Relaxed point defects in ZnSc5Sn4Pd9 (I-4)

Each is one defect in a periodic cell, named by the atoms that it adds and removes. Nearby atoms may have rearranged, and its site needn't be the most stable one. Unless it was free, the lattice is the bulk crystal's, which may come from another functional.

One interstitial He atom (HePd9Sc5Sn4Zn), relaxed in r2SCAN with the lattice free:
20
Lattice="0.0007 -0.0001 6.5359 5.1091 -5.1108 -16.3392 5.114 5.1124 16.3401" pbc="T T T"
Sc 5.103 -5.029 -13.073
Zn 5.103 -5.028 -9.804
Pd 6.065 -3.053 -8.276
Pd 6.005 -3.076 -4.772
Sc 4.023 -1.888 -3.229
Pd 1.968 -0.878 -1.53
Sn 4.057 -2.013 0.017
Sc 7.072 -0.998 -0.041
Pd 1.947 -0.818 1.5
Pd 5.105 0.082 1.634
Sn 7.198 -0.965 3.249
He 5.102 0.085 4.905
Pd 8.241 1.044 5.006
Sc 3.139 1.162 6.493
Pd 8.263 0.983 8.038
Sn 3.012 1.13 9.784
Sc 6.186 2.052 9.843
Pd 4.145 3.219 11.331
Sn 6.154 2.178 13.09
Pd 4.205 3.242 14.837
